Relaxed structures: Im-3m Cr(100) on I4/mmm WSi2(001)

5 cells of Cr(100) on 4 of WSi2(001), with [02-1] along [100]; the film is strained by −2.9% and −2.9% in the plane and +3.2% along its normal. The learned potential PET-MAD placed the film on the substrate, for up to three pairs of terminations. DFT then relaxed up to 6 Å on each side of the interface, with the rest of the substrate held and the rest of the film rigid, and the same atoms of each slab alone.

The interface (Cr40Si24W12), relaxed in r2SCAN+rVV10:
76
Lattice="6.4072 0 0 0 6.4072 0 0 0 35.84" pbc="T T F"
Si 1.607 1.6 6.602
Si 4.811 1.6 6.602
Si 1.607 4.804 6.602
Si 4.811 4.804 6.602
W 0.003 3.203 7.879
W 3.206 3.203 7.879
W 0.003 6.407 7.879
W 3.206 6.407 7.879
Si 1.605 1.6 9.129
Si 4.809 1.6 9.129
Si 1.605 4.804 9.129
Si 4.809 4.804 9.129
Si 0.001 3.203 10.434
Si 3.205 3.203 10.434
Si 0.001 6.406 10.434
Si 3.205 6.406 10.434
W 1.602 1.602 11.724
W 4.805 1.602 11.724
W 1.602 4.805 11.724
W 4.805 4.805 11.724
Si 0 0 13.025
Si 0 3.203 13.027
Si 3.204 3.203 13.025
Si 3.204 0 13.06
Si 1.613 1.554 14.424
Si 4.759 1.591 14.424
Si 1.65 4.815 14.423
Si 4.797 4.853 14.424
W 0.002 3.203 15.54
W 0.002 -0.001 15.555
W 3.205 3.204 15.555
W 3.204 0 15.925
Si 5.566 1.489 17.215
Si 1.717 2.354 17.212
Si 4.697 4.05 17.213
Si 0.855 4.916 17.21
Cr 1.276 0.519 18.511
Cr 3.728 1.931 18.511
Cr 2.688 4.473 18.512
Cr 5.141 5.885 18.512
Cr 0.005 3.203 18.652
Cr 5.763 1.282 19.994
Cr 1.925 2.553 19.994
Cr 4.492 3.852 19.993
Cr 0.655 5.122 19.993
Cr 3.209 6.406 19.991
Cr 1.287 0.636 21.466
Cr 3.847 1.92 21.466
Cr 0.005 3.202 21.494
Cr 2.571 4.484 21.466
Cr 5.131 5.768 21.466
Cr 5.771 1.28 22.956
Cr 1.928 2.56 22.956
Cr 4.49 3.844 22.956
Cr 0.647 5.125 22.956
Cr 3.209 6.406 22.96
Cr 1.287 0.639 24.429
Cr 3.85 1.921 24.429
Cr 0.006 3.202 24.429
Cr 2.569 4.484 24.429
Cr 5.131 5.765 24.429
Cr 5.772 1.28 25.951
Cr 1.928 2.561 25.951
Cr 4.491 3.843 25.951
Cr 0.646 5.124 25.951
Cr 3.209 6.406 25.951
Cr 1.287 0.639 27.474
Cr 3.85 1.921 27.474
Cr 0.006 3.202 27.474
Cr 2.569 4.484 27.474
Cr 5.131 5.765 27.474
Cr 5.772 1.28 28.996
Cr 1.928 2.561 28.996
Cr 4.491 3.843 28.996
Cr 0.646 5.124 28.996
Cr 3.209 6.406 28.996

The strained slab of Im-3m Cr(100) alone (Cr40), relaxed in r2SCAN+rVV10:
40
Lattice="6.4072 0 0 0 6.4072 0 0 0 24" pbc="T T F"
Cr 1.288 0.64 6.745
Cr 3.85 1.922 6.745
Cr 0.006 3.203 6.745
Cr 2.569 4.485 6.745
Cr 5.132 5.766 6.745
Cr 3.21 0 8.249
Cr 5.772 1.281 8.249
Cr 1.928 2.563 8.249
Cr 4.491 3.844 8.249
Cr 0.647 5.125 8.249
Cr 1.288 0.64 9.764
Cr 3.85 1.922 9.764
Cr 0.006 3.203 9.764
Cr 2.569 4.485 9.764
Cr 5.132 5.766 9.764
Cr 3.21 0 11.262
Cr 5.772 1.281 11.262
Cr 1.928 2.562 11.262
Cr 4.491 3.844 11.262
Cr 0.647 5.125 11.262
Cr 1.288 0.64 12.761
Cr 3.85 1.922 12.761
Cr 0.006 3.203 12.761
Cr 2.569 4.485 12.761
Cr 5.132 5.766 12.761
Cr 3.21 0 14.283
Cr 5.772 1.281 14.283
Cr 1.928 2.562 14.283
Cr 4.491 3.844 14.283
Cr 0.647 5.125 14.283
Cr 1.288 0.64 15.806
Cr 3.85 1.922 15.806
Cr 0.006 3.203 15.806
Cr 2.569 4.485 15.806
Cr 5.132 5.766 15.806
Cr 3.21 0 17.328
Cr 5.772 1.281 17.328
Cr 1.928 2.562 17.328
Cr 4.491 3.844 17.328
Cr 0.647 5.125 17.328
